Relaxed structures: Pnma NiSi(001) on R-3m LiRhO2(0001)

5 cells of NiSi(001) on 10 of LiRhO2(0001), with [120] along [14-50]; the film is strained by −2.0% and −4.3% in the plane and +4.1% along its normal. The learned potential PET-MAD placed the film on the substrate, for up to three pairs of terminations. DFT then relaxed up to 6 Å on each side of the interface, with the rest of the substrate held and the rest of the film rigid, and the same atoms of each slab alone.

The interface (40 Li, 50 Ni, 80 O, 40 Rh and 50 Si atoms), relaxed in r2SCAN+rVV10:
260
Lattice="-6.0686 5.2556 0 -9.1029 -5.2556 0 0 0 46.08" pbc="T T F"
Li -12.137 -1.705 6.791
Li -9.103 -1.705 6.791
Li -6.069 -1.705 6.791
Li -3.034 -1.705 6.791
Li -6.069 3.55 6.791
O -10.621 -2.578 7.564
O -7.587 -2.578 7.564
O -4.553 -2.578 7.564
O -12.139 -0.034 7.634
O -9.104 -0.034 7.634
O -6.07 -0.034 7.634
O -3.036 -0.034 7.634
O -7.587 2.678 7.564
O -4.553 2.678 7.564
O -6.07 5.221 7.634
Rh -9.104 -3.509 8.653
Rh -13.656 -0.863 8.724
Rh -10.622 -0.863 8.724
Rh -7.587 -0.863 8.724
Rh -4.553 -0.863 8.724
Rh -1.519 -0.863 8.724
Rh -12.139 1.746 8.653
Rh -9.104 1.746 8.653
Rh -6.07 1.746 8.653
Rh -3.036 1.746 8.653
O -7.589 -4.343 9.757
O -12.138 -1.783 9.79
O -9.104 -1.783 9.79
O -6.07 -1.783 9.79
O -10.623 0.913 9.757
O -7.589 0.913 9.757
O -4.554 0.913 9.757
O -1.52 0.913 9.757
O -9.104 3.472 9.79
O -6.07 3.472 9.79
Li -10.617 -2.623 11.002
Li -7.582 -2.623 11.002
Li -4.548 -2.623 11.002
Li -15.166 -0.002 11.02
Li -12.132 -0.002 11.02
Li -9.098 -0.002 11.02
Li -6.063 -0.002 11.02
Li -3.029 -0.002 11.02
Li -7.582 2.633 11.002
Li -4.548 2.633 11.002
O -9.103 -3.504 12.238
O -6.069 -3.504 12.238
O -13.654 -0.876 12.238
O -10.62 -0.876 12.238
O -7.586 -0.876 12.238
O -4.551 -0.876 12.238
O -1.517 -0.876 12.238
O -9.103 1.752 12.238
O -6.069 1.752 12.238
O -3.034 1.752 12.238
Rh -7.586 -4.38 13.323
Rh -12.137 -1.752 13.323
Rh -9.103 -1.752 13.323
Rh -6.069 -1.752 13.323
Rh -3.034 -1.752 13.323
Rh -10.62 0.876 13.323
Rh -7.586 0.876 13.323
Rh -4.552 0.876 13.323
Rh -1.517 0.876 13.323
Rh -6.069 3.504 13.323
O -10.62 -2.628 14.408
O -7.586 -2.628 14.408
O -4.551 -2.628 14.408
O -12.137 0 14.408
O -9.103 0 14.408
O -6.069 0 14.408
O -3.034 0 14.408
O 0 0 14.408
O -7.586 2.628 14.408
O -4.551 2.628 14.408
Li -9.103 -3.504 15.651
Li -6.069 -3.504 15.651
Li -13.654 -0.876 15.651
Li -10.62 -0.876 15.651
Li -7.586 -0.876 15.651
Li -4.551 -0.876 15.651
Li -1.517 -0.876 15.651
Li -9.103 1.752 15.651
Li -6.069 1.752 15.651
Li -3.034 1.752 15.651
O -7.586 -4.38 16.895
O -12.137 -1.752 16.895
O -9.103 -1.752 16.895
O -6.069 -1.752 16.895
O -3.034 -1.752 16.895
O -10.62 0.876 16.895
O -7.586 0.876 16.895
O -4.552 0.876 16.895
O -1.517 0.876 16.895
O -6.069 3.504 16.895
Rh -10.62 -2.628 17.98
Rh -7.586 -2.628 17.98
Rh -4.551 -2.628 17.98
Rh -12.137 0 17.98
Rh -9.103 0 17.98
Rh -6.069 0 17.98
Rh -3.034 0 17.98
Rh 0 0 17.98
Rh -7.586 2.628 17.98
Rh -4.551 2.628 17.98
O -9.103 -3.504 19.065
O -6.069 -3.504 19.065
O -13.654 -0.876 19.065
O -10.62 -0.876 19.065
O -7.586 -0.876 19.065
O -4.551 -0.876 19.065
O -1.517 -0.876 19.065
O -9.103 1.752 19.065
O -6.069 1.752 19.065
O -3.034 1.752 19.065
Li -9.086 -1.792 20.304
Li -12.119 -1.733 20.29
Li -6.093 -1.72 20.321
Li -3.049 -1.738 20.345
Li -13.642 0.829 20.291
Li -10.613 0.877 20.31
Li -7.623 0.916 20.343
Li -4.555 0.865 20.319
Li -1.499 0.868 20.306
Li -6.087 3.491 20.319
O -10.55 -2.651 21.515
O -7.598 -2.532 21.528
O -12.116 -0.02 21.483
O -4.605 2.603 21.517
O -6.065 5.225 21.522
O -4.54 -2.594 21.564
O -3.07 -0.057 21.563
O -6.081 -0.008 21.602
O -9.081 0.089 21.6
O -7.626 2.639 21.602
Rh -9.082 -3.516 22.6
Rh -13.629 -0.906 22.585
Rh -10.616 -0.871 22.608
Rh -1.516 -0.86 22.644
Rh -12.137 1.744 22.563
Rh -3.025 1.729 22.581
Rh -7.607 -0.851 22.673
Rh -4.578 -0.851 22.698
Rh -9.143 1.796 22.706
Rh -6.086 1.762 22.664
O -12.108 -1.805 23.609
O -10.691 0.871 23.617
O -9.14 -1.784 23.675
O -6.113 -1.817 23.698
O -4.541 0.923 23.66
O -1.483 0.913 23.652
O -6.034 3.533 23.669
O -13.523 0.782 23.85
O -3.032 -1.627 23.892
O -7.636 0.95 23.904
Li -4.575 2.538 24.629
Li -7.692 -2.401 24.669
Li -10.577 -2.58 24.841
Li -11.165 2.246 24.835
Li -6.657 4.874 24.966
Si -13.194 0.238 25.518
Si -7.995 1.094 25.585
Si -3.045 -1.346 25.679
Ni -9.163 -0.573 26.717
Ni -4.403 0.339 26.651
Ni -9.753 2.025 26.703
Ni -4.896 3.683 26.731
Ni -8.666 -3.984 26.797
Ni -11.665 -0.886 26.824
Ni -1.982 0.306 26.99
Si -3.135 2.22 26.959
Si -7.498 -2.008 27.102
Ni -12.237 1.528 27.108
Ni -7.451 2.872 27.054
Ni -6.842 0.117 27.208
Si -5.093 -1.604 27.569
Si -10.026 -2.457 27.773
Si -5.582 1.84 27.931
Si -10.48 0.515 28.143
Si -6.267 4.758 28.051
Si -3.555 0.378 28.759
Si -9.038 2.552 28.788
Si -7.863 -3.792 28.892
Si -13.111 -1.538 28.858
Si -8.339 -0.504 28.928
Ni -6.608 -1.902 29.436
Ni -11.47 -2.973 29.502
Ni -7.197 1.397 29.536
Ni -1.789 -0.835 29.564
Ni -12.112 0.352 29.632
Ni -9.054 -2.337 30.197
Ni -4.19 -1.315 30.157
Ni -4.759 1.811 30.165
Ni -14.518 -0.297 30.255
Ni -9.66 0.787 30.271
Si -5.998 -0.079 30.823
Si -10.884 -1.141 30.853
Si -1.146 0.974 30.88
Si -11.464 2.098 30.904
Si -6.593 3.074 30.901
Si -7.469 -2.014 31.762
Si -2.614 -0.963 31.762
Si -12.931 0.088 31.762
Si -8.076 1.139 31.762
Si -3.221 2.19 31.762
Ni -8.673 -3.92 32.446
Ni -9.28 -0.767 32.446
Ni -4.425 0.284 32.446
Ni -9.887 2.387 32.446
Ni -5.032 3.438 32.446
Ni -6.245 -3.395 33.104
Ni -11.706 -1.293 33.104
Ni -6.852 -0.242 33.104
Ni -1.997 0.809 33.104
Ni -7.458 2.912 33.104
Si -9.895 -2.54 33.788
Si -5.04 -1.489 33.788
Si -10.502 0.613 33.788
Si -5.647 1.664 33.788
Si -6.254 4.818 33.788
Si -7.828 -3.733 34.647
Si -8.435 -0.579 34.647
Si -3.58 0.472 34.647
Si -9.042 2.574 34.647
Si -4.187 3.625 34.647
Ni -11.481 -2.879 35.345
Ni -6.626 -1.828 35.345
Ni -1.771 -0.776 35.345
Ni -12.088 0.275 35.345
Ni -7.233 1.326 35.345
Ni -9.043 -2.352 35.967
Ni -4.188 -1.3 35.967
Ni -14.504 -0.249 35.967
Ni -9.649 0.802 35.967
Ni -4.794 1.853 35.967
Si -10.249 -4.256 36.658
Si -10.856 -1.102 36.658
Si -6.001 -0.051 36.658
Si -11.463 2.051 36.658
Si -6.608 3.102 36.658
Si -7.474 -2.016 37.581
Si -2.619 -0.965 37.581
Si -12.936 0.086 37.581
Si -8.081 1.137 37.581
Si -3.226 2.188 37.581
Ni -8.661 -3.915 38.172
Ni -9.268 -0.761 38.172
Ni -4.413 0.29 38.172
Ni -9.874 2.392 38.172
Ni -5.02 3.443 38.172
Ni -6.197 -3.384 38.824
Ni -11.659 -1.282 38.824
Ni -6.804 -0.231 38.824
Ni -1.95 0.82 38.824
Ni -7.411 2.923 38.824
Si -9.888 -2.545 39.436
Si -5.033 -1.494 39.436
Si -10.495 0.608 39.436
Si -5.64 1.659 39.436
Si -6.247 4.812 39.436

The strained slab of Pnma NiSi(001) alone (50 Ni and 50 Si atoms), relaxed in r2SCAN+rVV10:
100
Lattice="-6.0686 5.2556 0 -9.1029 -5.2556 0 0 0 26.88" pbc="T T F"
Si -13.348 -0.014 6.682
Si -3.08 -1.046 6.759
Si -7.293 -1.967 6.94
Si -7.846 1.184 6.865
Si -2.977 2.247 6.928
Ni -8.686 -3.696 7.395
Ni -9.802 2.175 7.401
Ni -4.924 3.252 7.441
Ni -9.158 -0.73 7.49
Ni -4.468 0.557 7.462
Ni -12.27 1.582 7.939
Ni -11.782 -1.023 7.99
Ni -1.987 0.57 8
Ni -7.54 3.172 7.984
Ni -6.826 -0.216 8.244
Si -5.084 -1.566 8.445
Si -10.102 -2.504 8.583
Si -6.145 4.84 8.589
Si -5.823 1.751 8.739
Si -10.426 0.565 8.796
Si -7.831 -3.717 9.498
Si -9.06 2.59 9.536
Si -13.251 -1.635 9.592
Si -3.594 0.432 9.557
Si -8.423 -0.642 9.686
Ni -11.488 -2.935 10.288
Ni -6.586 -1.909 10.252
Ni -1.758 -0.793 10.274
Ni -12.099 0.301 10.31
Ni -7.271 1.355 10.337
Ni -9.055 -2.446 10.934
Ni -4.199 -1.318 10.899
Ni -14.513 -0.216 10.881
Ni -4.804 1.818 10.928
Ni -9.664 0.805 10.959
Si -10.857 -1.131 11.582
Si -6.018 -0.09 11.577
Si -1.177 0.949 11.621
Si -11.476 2.04 11.634
Si -6.605 3.112 11.609
Si -7.477 -2.025 12.485
Si -2.622 -0.974 12.485
Si -12.938 0.077 12.485
Si -8.084 1.128 12.485
Si -3.229 2.179 12.485
Ni -8.681 -3.931 13.168
Ni -9.288 -0.778 13.168
Ni -4.433 0.273 13.168
Ni -9.895 2.376 13.168
Ni -5.04 3.427 13.168
Ni -6.253 -3.406 13.826
Ni -11.714 -1.304 13.826
Ni -6.859 -0.253 13.826
Ni -2.005 0.798 13.826
Ni -7.466 2.901 13.826
Si -9.903 -2.551 14.51
Si -5.048 -1.5 14.51
Si -10.51 0.602 14.51
Si -5.655 1.653 14.51
Si -6.262 4.807 14.51
Si -7.836 -3.744 15.369
Si -8.443 -0.59 15.369
Si -3.588 0.461 15.369
Si -9.05 2.563 15.369
Si -4.195 3.614 15.369
Ni -11.489 -2.89 16.067
Ni -6.634 -1.839 16.067
Ni -1.779 -0.787 16.067
Ni -12.096 0.264 16.067
Ni -7.241 1.315 16.067
Ni -9.05 -2.363 16.69
Ni -4.196 -1.311 16.69
Ni -14.512 -0.26 16.69
Ni -9.657 0.791 16.69
Ni -4.802 1.842 16.69
Si -10.864 -1.113 17.38
Si -6.009 -0.062 17.38
Si -1.154 0.989 17.38
Si -11.471 2.04 17.38
Si -6.616 3.091 17.38
Si -7.482 -2.027 18.304
Si -2.627 -0.976 18.304
Si -12.944 0.075 18.304
Si -8.089 1.126 18.304
Si -3.234 2.177 18.304
Ni -8.669 -3.926 18.894
Ni -9.276 -0.772 18.894
Ni -4.421 0.279 18.894
Ni -9.882 2.381 18.894
Ni -5.027 3.432 18.894
Ni -6.205 -3.395 19.547
Ni -11.667 -1.293 19.547
Ni -6.812 -0.242 19.547
Ni -1.957 0.809 19.547
Ni -7.419 2.912 19.547
Si -9.896 -2.556 20.159
Si -5.041 -1.505 20.159
Si -10.503 0.597 20.159
Si -5.648 1.648 20.159
Si -6.255 4.801 20.159
